Relaxed crystal structures

Ca3Ti2O7 (Cmc21), relaxed in PBE0:
{"group": "Cmc2_1", "cell": {"a": 19.335, "b": 5.401, "c": 5.444}, "sites": [["Ca", "4a", 0, 0.247, 0], ["Ca", "8b", 0.1875, 0.2411, 0.0726], ["Ti", "8b", 0.0997, 0.2495, 0.542], ["O", "4a", 0, 0.3196, 0.5475], ["O", "8b", 0.0847, 0.0372, 0.2422], ["O", "8b", 0.112, 0.4611, 0.8191], ["O", "8b", 0.1972, 0.187, 0.5132]]}
